Relaxed structures from a DFT study of aniline adsorbed on hydroxylated monoclinic HfO2(001), with 7.6 bridging OH per nm²

They can include metastable forms and reference structures, such as a clean host or a free molecule. Learned potentials proposed many of the starting structures, and made any amorphous part.

A slab (C6H23Hf32NO72), relaxed in r2SCAN+rVV10 with the first 36 atoms held:
134
Lattice="10.179 0 0 0 10.3684 0 0 0 32" pbc="T T F"
H 3.292 1.962 5
H 8.381 1.962 5.001
H 3.289 7.146 5
H 8.379 7.145 5
O 3.831 1.323 5.473
O 8.92 1.323 5.473
O 3.829 6.508 5.472
O 8.919 6.507 5.472
H 0.565 0.193 5.641
H 5.654 0.192 5.641
H 0.564 5.377 5.64
H 5.653 5.374 5.643
O 4.339 3.885 5.775
O 9.429 3.885 5.775
O 4.34 9.069 5.774
O 9.429 9.069 5.774
O 1.188 0.791 6.1
O 6.277 0.791 6.099
O 1.187 5.975 6.099
O 6.276 5.973 6.1
Hf 2.993 4.966 6.691
Hf 8.083 4.966 6.691
Hf 2.994 10.15 6.691
Hf 8.083 10.15 6.691
Hf 5.069 2.405 6.925
Hf 10.159 2.406 6.925
Hf 5.069 7.59 6.924
Hf 10.158 7.59 6.924
O 1.733 3.438 7.218
O 6.823 3.437 7.218
O 1.733 8.621 7.218
O 6.823 8.621 7.218
O 3.591 1.225 8.029
O 8.681 1.225 8.029
O 3.591 6.409 8.028
O 8.681 6.409 8.028
O 4.037 3.887 8.308
O 9.121 3.887 8.313
O 4.038 9.072 8.31
O 9.122 9.072 8.314
O 5.905 1.643 8.838
O 0.809 1.652 8.841
O 0.81 6.835 8.84
O 5.904 6.829 8.834
Hf 2.465 2.771 9.199
Hf 7.552 2.771 9.204
Hf 2.464 7.957 9.2
Hf 7.549 7.959 9.205
Hf 4.707 0.213 9.66
Hf 9.789 0.218 9.655
Hf 4.7 5.401 9.651
Hf 9.786 5.403 9.654
O 1.302 4.268 9.93
O 6.387 4.259 9.947
O 1.31 9.461 9.925
O 6.393 9.444 9.959
O 3.133 1.326 10.599
O 8.217 1.328 10.604
O 3.132 6.511 10.593
O 8.213 6.516 10.6
O 3.622 3.836 10.866
O 8.706 3.84 10.881
O 3.63 9.02 10.873
O 8.715 9.029 10.884
O 0.354 0.885 11.541
O 5.452 0.895 11.548
O 0.346 6.068 11.535
O 5.454 6.085 11.53
Hf 7.144 4.947 11.82
Hf 2.053 4.953 11.803
Hf 2.053 10.123 11.811
Hf 7.161 10.136 11.845
Hf 4.274 2.393 12.263
Hf 9.373 2.392 12.271
Hf 4.298 7.584 12.268
Hf 9.374 7.589 12.27
O 0.867 3.497 12.597
O 5.943 3.505 12.621
O 0.905 8.623 12.554
O 5.973 8.678 12.628
O 2.692 1.275 13.169
O 7.797 1.296 13.189
O 2.723 6.459 13.159
O 7.799 6.465 13.176
O 3.167 3.949 13.42
O 3.185 9.129 13.432
O 8.262 3.945 13.458
O 8.287 9.146 13.472
O 4.944 1.78 14.269
O 10.064 1.805 14.254
O 5.003 6.934 14.267
O 10.085 6.934 14.255
Hf 1.67 2.773 14.507
Hf 6.732 2.752 14.532
Hf 1.679 7.918 14.506
Hf 6.78 7.942 14.541
Hf 3.722 0.205 14.79
Hf 3.749 5.39 14.779
Hf 8.837 5.396 14.78
Hf 8.837 0.267 14.873
O 0.543 9.592 15.131
O 0.507 4.421 15.297
O 5.538 9.575 15.323
O 5.567 4.41 15.362
H 6.208 5.132 15.599
H 1.147 10.23 15.563
H 6.18 10.281 15.614
O 7.268 1.218 15.684
O 2.331 1.272 15.72
H 1.127 5.054 15.72
O 7.407 6.387 15.71
O 2.397 6.456 15.711
O 8.063 8.957 15.934
O 2.929 3.82 15.976
O 8.068 3.77 15.987
O 2.901 9.017 16.003
H 3.488 3.166 16.4
H 3.478 8.358 16.399
H 7.628 4.038 16.799
H 0.526 1.279 16.89
H 7.992 8.839 16.884
N 9.704 1.099 16.981
H 9.195 1.982 17.003
H 1.142 9.617 17.961
C 9.423 0.251 18.086
H 7.448 1.028 18.38
C 0.184 9.663 18.469
C 8.179 0.3 18.712
C 10.051 8.761 19.477
C 7.88 9.759 19.719
H 0.605 8.017 19.766
C 8.811 8.801 20.105
H 6.91 9.8 20.201
H 8.573 8.093 20.888

A slab (C6H23Hf32NO72), relaxed in r2SCAN+rVV10 with the first 36 atoms held:
134
Lattice="10.179 0 0 0 10.3684 0 0 0 32" pbc="T T F"
H 3.292 1.962 5
H 8.381 1.962 5.001
H 3.289 7.146 5
H 8.379 7.145 5
O 3.831 1.323 5.473
O 8.92 1.323 5.473
O 3.829 6.508 5.472
O 8.919 6.507 5.472
H 0.565 0.193 5.641
H 5.654 0.192 5.641
H 0.564 5.377 5.64
H 5.653 5.374 5.643
O 4.339 3.885 5.775
O 9.429 3.885 5.775
O 4.34 9.069 5.774
O 9.429 9.069 5.774
O 1.188 0.791 6.1
O 6.277 0.791 6.099
O 1.187 5.975 6.099
O 6.276 5.973 6.1
Hf 2.993 4.966 6.691
Hf 8.083 4.966 6.691
Hf 2.994 10.15 6.691
Hf 8.083 10.15 6.691
Hf 5.069 2.405 6.925
Hf 10.159 2.406 6.925
Hf 5.069 7.59 6.924
Hf 10.158 7.59 6.924
O 1.733 3.438 7.218
O 6.823 3.437 7.218
O 1.733 8.621 7.218
O 6.823 8.621 7.218
O 3.591 1.225 8.029
O 8.681 1.225 8.029
O 3.591 6.409 8.028
O 8.681 6.409 8.028
O 4.037 3.887 8.308
O 9.122 3.887 8.313
O 4.038 9.072 8.31
O 9.122 9.072 8.313
O 5.905 1.642 8.838
O 0.809 1.653 8.841
O 0.81 6.836 8.841
O 5.904 6.828 8.834
Hf 2.466 2.77 9.199
Hf 7.553 2.77 9.204
Hf 2.465 7.957 9.2
Hf 7.55 7.958 9.205
Hf 4.707 0.212 9.66
Hf 9.789 0.217 9.655
Hf 4.701 5.4 9.651
Hf 9.786 5.402 9.654
O 1.303 4.267 9.93
O 6.388 4.258 9.947
O 1.312 9.463 9.923
O 6.393 9.443 9.958
O 3.134 1.325 10.599
O 8.217 1.327 10.604
O 3.132 6.51 10.593
O 8.214 6.515 10.6
O 3.623 3.835 10.866
O 8.707 3.838 10.88
O 3.631 9.018 10.871
O 8.716 9.028 10.882
O 0.353 0.882 11.543
O 5.452 0.893 11.549
O 0.345 6.064 11.536
O 5.454 6.082 11.53
Hf 7.145 4.944 11.82
Hf 2.054 4.951 11.803
Hf 2.054 10.121 11.811
Hf 7.161 10.135 11.844
Hf 4.276 2.392 12.264
Hf 9.373 2.391 12.273
Hf 4.299 7.582 12.267
Hf 9.375 7.588 12.269
O 0.909 8.616 12.548
O 0.869 3.493 12.596
O 5.944 3.503 12.622
O 5.974 8.675 12.626
O 2.693 1.274 13.169
O 7.797 1.294 13.191
O 2.724 6.457 13.159
O 7.8 6.463 13.175
O 3.168 3.947 13.42
O 3.187 9.127 13.43
O 8.264 3.943 13.457
O 8.289 9.146 13.468
O 4.946 1.778 14.271
O 10.063 1.806 14.258
O 5.004 6.932 14.265
O 10.086 6.934 14.254
Hf 6.736 2.748 14.534
Hf 1.67 2.772 14.508
Hf 1.682 7.915 14.503
Hf 6.781 7.938 14.538
Hf 3.724 0.203 14.788
Hf 3.751 5.387 14.779
Hf 8.838 5.395 14.78
Hf 8.839 0.263 14.873
O 0.55 9.596 15.115
O 0.51 4.423 15.295
O 5.542 9.573 15.321
O 5.568 4.408 15.362
H 1.152 10.241 15.541
H 6.21 5.129 15.601
H 6.183 10.278 15.615
O 7.273 1.216 15.69
O 2.331 1.268 15.719
H 1.13 5.057 15.716
O 7.408 6.385 15.709
O 2.398 6.453 15.711
O 8.068 8.95 15.926
O 2.93 3.817 15.976
O 8.069 3.77 15.984
O 2.905 9.013 16
H 3.491 3.163 16.399
H 3.485 8.353 16.391
H 7.635 4.033 16.8
H 0.526 1.273 16.89
H 8.011 8.816 16.876
N 9.713 1.055 16.997
H 9.174 1.916 17.067
H 1.251 9.608 17.872
C 9.492 0.152 18.072
H 7.49 0.827 18.436
C 0.301 9.591 18.396
C 8.259 0.118 18.72
C 0.046 8.628 19.363
H 0.815 7.903 19.603
C 8.017 9.517 19.688
C 8.995 8.583 20.011
H 7.056 9.492 20.186
H 8.801 7.828 20.762

A slab (C6H23Hf32NO72), relaxed in r2SCAN+rVV10 with the first 36 atoms held:
134
Lattice="10.179 0 0 0 10.3684 0 0 0 32" pbc="T T F"
H 3.292 1.962 5
H 8.381 1.962 5.001
H 3.289 7.146 5
H 8.379 7.145 5
O 3.831 1.323 5.473
O 8.92 1.323 5.473
O 3.829 6.508 5.472
O 8.919 6.507 5.472
H 0.565 0.193 5.641
H 5.654 0.192 5.641
H 0.564 5.377 5.64
H 5.653 5.374 5.643
O 4.339 3.885 5.775
O 9.429 3.885 5.775
O 4.34 9.069 5.774
O 9.429 9.069 5.774
O 1.188 0.791 6.1
O 6.277 0.791 6.099
O 1.187 5.975 6.099
O 6.276 5.973 6.1
Hf 2.993 4.966 6.691
Hf 8.083 4.966 6.691
Hf 2.994 10.15 6.691
Hf 8.083 10.15 6.691
Hf 5.069 2.405 6.925
Hf 10.159 2.406 6.925
Hf 5.069 7.59 6.924
Hf 10.158 7.59 6.924
O 1.733 3.438 7.218
O 6.823 3.437 7.218
O 1.733 8.621 7.218
O 6.823 8.621 7.218
O 3.591 1.225 8.029
O 8.681 1.225 8.029
O 3.591 6.409 8.028
O 8.681 6.409 8.028
O 4.031 3.887 8.317
O 9.128 3.888 8.31
O 4.034 9.072 8.308
O 9.125 9.071 8.308
O 0.814 1.645 8.835
O 5.9 1.651 8.841
O 0.816 6.826 8.837
O 5.898 6.836 8.841
Hf 2.459 2.774 9.207
Hf 7.555 2.772 9.2
Hf 2.465 7.955 9.201
Hf 7.554 7.955 9.199
Hf 4.697 0.217 9.654
Hf 9.787 0.216 9.652
Hf 4.699 5.401 9.656
Hf 9.799 5.397 9.659
O 6.399 4.275 9.925
O 1.297 9.442 9.942
O 6.392 9.453 9.933
O 1.305 4.26 9.961
O 3.126 1.331 10.598
O 8.218 1.325 10.595
O 3.126 6.51 10.606
O 8.224 6.509 10.597
O 3.625 3.845 10.892
O 8.721 3.833 10.871
O 3.621 9.017 10.864
O 8.709 9.021 10.867
O 0.363 0.901 11.529
O 5.431 0.881 11.546
O 0.362 6.079 11.55
O 5.443 6.066 11.54
Hf 7.145 4.94 11.807
Hf 2.071 4.954 11.85
Hf 2.059 10.132 11.811
Hf 7.14 10.131 11.808
Hf 4.285 2.409 12.277
Hf 9.391 2.399 12.266
Hf 4.281 7.575 12.269
Hf 9.362 7.578 12.263
O 5.995 3.446 12.562
O 0.885 3.493 12.629
O 0.846 8.695 12.619
O 5.961 8.663 12.595
O 2.707 1.284 13.172
O 7.82 1.273 13.162
O 2.709 6.482 13.195
O 7.782 6.457 13.166
O 8.278 3.944 13.426
O 3.172 9.136 13.408
O 8.256 9.128 13.426
O 3.194 3.973 13.491
O 10.101 1.749 14.279
O 4.999 1.772 14.265
O 4.979 6.966 14.272
O 10.034 6.964 14.268
Hf 6.784 2.732 14.503
Hf 1.652 7.931 14.514
Hf 6.755 7.942 14.518
Hf 1.687 2.772 14.553
Hf 3.758 0.206 14.758
Hf 8.843 0.2 14.78
Hf 8.825 5.386 14.781
Hf 3.741 5.455 14.906
O 5.616 4.378 15.179
O 5.623 9.633 15.248
O 0.47 4.403 15.315
O 0.467 9.578 15.368
H 6.242 5.051 15.528
H 1.097 5.105 15.644
O 2.422 1.281 15.723
O 7.484 1.26 15.713
O 2.183 6.4 15.698
O 7.426 6.432 15.711
H 1.117 10.227 15.713
H 6.238 10.277 15.666
O 2.97 8.958 15.859
O 8.009 3.821 15.989
O 8.022 8.991 15.989
O 2.933 3.818 16.059
H 3.482 3.086 16.356
H 8.581 3.17 16.402
H 8.637 8.347 16.35
H 2.923 8.803 16.808
H 5.606 5.715 17.213
N 4.608 5.907 17.217
H 4.117 5.107 17.607
H 6.295 7.914 17.609
C 4.339 7.093 17.955
C 5.317 8.078 18.051
H 2.325 6.531 18.434
C 3.085 7.296 18.529
C 5.031 9.279 18.686
H 5.797 10.045 18.733
C 2.811 8.498 19.172
C 3.777 9.499 19.244
H 1.832 8.657 19.608
H 3.551 0.07 19.732

A slab (C6H23Hf32NO72), relaxed in r2SCAN+rVV10 with the first 36 atoms held:
134
Lattice="10.179 0 0 0 10.3684 0 0 0 32" pbc="T T F"
H 3.292 1.962 5
H 8.381 1.962 5.001
H 3.289 7.146 5
H 8.379 7.145 5
O 3.831 1.323 5.473
O 8.92 1.323 5.473
O 3.829 6.508 5.472
O 8.919 6.507 5.472
H 0.565 0.193 5.641
H 5.654 0.192 5.641
H 0.564 5.377 5.64
H 5.653 5.374 5.643
O 4.339 3.885 5.775
O 9.429 3.885 5.775
O 4.34 9.069 5.774
O 9.429 9.069 5.774
O 1.188 0.791 6.1
O 6.277 0.791 6.099
O 1.187 5.975 6.099
O 6.276 5.973 6.1
Hf 2.993 4.966 6.691
Hf 8.083 4.966 6.691
Hf 2.994 10.15 6.691
Hf 8.083 10.15 6.691
Hf 5.069 2.405 6.925
Hf 10.159 2.406 6.925
Hf 5.069 7.59 6.924
Hf 10.158 7.59 6.924
O 1.733 3.438 7.218
O 6.823 3.437 7.218
O 1.733 8.621 7.218
O 6.823 8.621 7.218
O 3.591 1.225 8.029
O 8.681 1.225 8.029
O 3.591 6.409 8.028
O 8.681 6.409 8.028
O 4.035 3.887 8.309
O 9.124 3.888 8.309
O 4.039 9.072 8.31
O 9.121 9.072 8.316
O 5.906 1.642 8.837
O 0.809 1.652 8.842
O 0.811 6.835 8.841
O 5.902 6.83 8.835
Hf 2.464 2.771 9.199
Hf 7.555 2.771 9.201
Hf 2.465 7.956 9.2
Hf 7.548 7.958 9.206
Hf 4.709 0.213 9.659
Hf 9.789 0.217 9.656
Hf 4.698 5.4 9.652
Hf 9.787 5.402 9.654
O 1.302 4.268 9.934
O 6.387 4.258 9.941
O 1.309 9.459 9.926
O 6.395 9.444 9.96
O 3.135 1.325 10.596
O 8.216 1.326 10.607
O 3.128 6.509 10.595
O 8.216 6.515 10.597
O 3.619 3.837 10.867
O 8.711 3.832 10.864
O 3.631 9.017 10.87
O 8.715 9.029 10.892
O 0.354 0.882 11.541
O 5.452 0.894 11.55
O 0.342 6.065 11.547
O 5.452 6.085 11.529
Hf 2.05 4.946 11.81
Hf 7.149 4.948 11.81
Hf 2.055 10.125 11.808
Hf 7.16 10.138 11.849
Hf 4.273 2.394 12.263
Hf 9.37 2.391 12.27
Hf 4.301 7.583 12.265
Hf 9.375 7.594 12.277
O 0.871 3.478 12.597
O 5.936 3.511 12.618
O 0.904 8.634 12.566
O 5.974 8.676 12.627
O 2.693 1.272 13.165
O 7.8 1.298 13.196
O 2.729 6.457 13.162
O 7.798 6.469 13.171
O 3.167 3.944 13.427
O 8.262 3.953 13.406
O 3.188 9.127 13.426
O 8.283 9.158 13.491
O 4.947 1.779 14.266
O 10.069 1.781 14.278
O 5.01 6.933 14.277
O 10.087 6.959 14.268
Hf 6.743 2.748 14.514
Hf 1.666 2.757 14.522
Hf 1.694 7.919 14.506
Hf 6.776 7.953 14.55
Hf 3.738 0.201 14.779
Hf 3.753 5.384 14.78
Hf 8.85 5.39 14.757
Hf 8.83 0.268 14.907
O 0.536 4.451 15.247
O 0.528 9.567 15.19
O 5.561 9.585 15.312
O 5.559 4.394 15.365
H 1.15 10.242 15.542
H 6.188 10.287 15.644
O 2.346 1.25 15.709
O 7.273 1.216 15.701
H 6.209 5.042 15.713
H 1.149 5.094 15.669
O 2.396 6.447 15.714
O 7.51 6.461 15.721
O 8.066 3.771 15.856
O 2.936 3.81 15.991
O 2.922 9.007 15.99
O 8.018 8.995 16.056
H 3.555 3.165 16.345
H 8.572 8.265 16.351
H 3.498 8.354 16.398
H 8.056 3.589 16.802
H 0.392 0.334 17.318
N 9.614 0.67 17.256
H 1.298 2.523 17.577
H 8.988 10.32 17.611
C 9.463 1.893 17.965
C 0.347 2.788 18.026
H 7.413 1.525 18.486
C 8.239 2.223 18.548
C 0.178 4.026 18.632
H 1.009 4.722 18.645
C 8.083 3.461 19.164
C 9.136 4.371 19.198
H 7.128 3.716 19.608
H 9 5.339 19.666

A slab (C6H23Hf32NO72), relaxed in r2SCAN+rVV10 with the first 36 atoms held:
134
Lattice="10.179 0 0 0 10.3684 0 0 0 32" pbc="T T F"
H 3.292 1.962 5
H 8.381 1.962 5.001
H 3.289 7.146 5
H 8.379 7.145 5
O 3.831 1.323 5.473
O 8.92 1.323 5.473
O 3.829 6.508 5.472
O 8.919 6.507 5.472
H 0.565 0.193 5.641
H 5.654 0.192 5.641
H 0.564 5.377 5.64
H 5.653 5.374 5.643
O 4.339 3.885 5.775
O 9.429 3.885 5.775
O 4.34 9.069 5.774
O 9.429 9.069 5.774
O 1.188 0.791 6.1
O 6.277 0.791 6.099
O 1.187 5.975 6.099
O 6.276 5.973 6.1
Hf 2.993 4.966 6.691
Hf 8.083 4.966 6.691
Hf 2.994 10.15 6.691
Hf 8.083 10.15 6.691
Hf 5.069 2.405 6.925
Hf 10.159 2.406 6.925
Hf 5.069 7.59 6.924
Hf 10.158 7.59 6.924
O 1.733 3.438 7.218
O 6.823 3.437 7.218
O 1.733 8.621 7.218
O 6.823 8.621 7.218
O 3.591 1.225 8.029
O 8.681 1.225 8.029
O 3.591 6.409 8.028
O 8.681 6.409 8.028
O 4.038 3.888 8.31
O 9.123 3.89 8.314
O 4.036 9.071 8.308
O 9.122 9.071 8.31
O 5.903 1.644 8.835
O 0.81 1.652 8.842
O 0.807 6.838 8.844
O 5.904 6.828 8.838
Hf 2.464 2.775 9.201
Hf 7.55 2.775 9.204
Hf 2.466 7.953 9.199
Hf 7.553 7.954 9.202
Hf 4.699 0.216 9.651
Hf 9.787 0.216 9.653
Hf 4.707 5.397 9.66
Hf 9.787 5.402 9.658
O 1.311 4.284 9.923
O 1.301 9.446 9.934
O 6.387 9.441 9.945
O 6.394 4.263 9.954
O 3.129 1.325 10.592
O 8.216 1.329 10.597
O 3.131 6.508 10.601
O 8.215 6.511 10.605
O 3.628 3.835 10.867
O 8.716 3.842 10.878
O 3.621 9.017 10.869
O 8.709 9.017 10.874
O 0.342 0.872 11.537
O 5.451 0.898 11.529
O 5.45 6.079 11.549
O 0.346 6.067 11.559
Hf 2.052 4.94 11.812
Hf 7.163 4.955 11.84
Hf 2.051 10.13 11.806
Hf 7.144 10.13 11.816
Hf 4.295 2.399 12.26
Hf 9.377 2.402 12.263
Hf 4.277 7.576 12.268
Hf 9.365 7.585 12.281
O 0.917 3.42 12.535
O 5.97 3.495 12.615
O 0.865 8.677 12.616
O 5.938 8.689 12.624
O 2.726 1.268 13.156
O 7.795 1.29 13.167
O 2.691 6.461 13.177
O 7.801 6.478 13.195
O 3.19 3.946 13.424
O 3.167 9.13 13.427
O 8.253 9.145 13.431
O 8.29 3.966 13.457
O 10.094 1.745 14.252
O 4.992 1.759 14.259
O 4.954 6.956 14.279
O 10.047 7.012 14.312
Hf 1.691 2.719 14.492
Hf 6.773 2.754 14.521
Hf 6.74 7.943 14.542
Hf 1.673 7.953 14.524
Hf 3.763 0.199 14.779
Hf 8.817 0.229 14.784
Hf 3.727 5.386 14.787
Hf 8.846 5.427 14.875
O 0.571 4.42 15.078
O 5.548 4.398 15.322
O 0.482 9.585 15.34
O 5.582 9.586 15.357
H 1.17 5.079 15.493
H 6.187 5.086 15.64
O 7.395 1.219 15.696
O 2.405 1.26 15.707
O 2.328 6.44 15.726
O 7.334 6.433 15.71
H 6.216 10.261 15.708
H 1.107 10.217 15.756
O 8.061 3.756 15.907
O 2.918 3.815 15.991
O 2.932 8.998 15.98
O 8.064 8.991 15.985
H 8.79 8.385 16.155
H 3.506 3.157 16.373
H 3.5 8.356 16.412
H 8.048 3.548 16.845
H 0.542 6.275 17.032
N 9.74 6.006 17.133
H 9.185 6.813 17.397
H 1.317 4.081 17.712
C 9.573 4.966 18.095
C 0.384 4.001 18.261
H 7.598 5.611 18.632
C 8.366 4.861 18.785
C 0.15 2.921 19.103
H 0.919 2.165 19.216
C 8.147 3.777 19.627
C 9.123 2.8 19.784
H 7.205 3.696 20.156
H 8.945 1.951 20.432
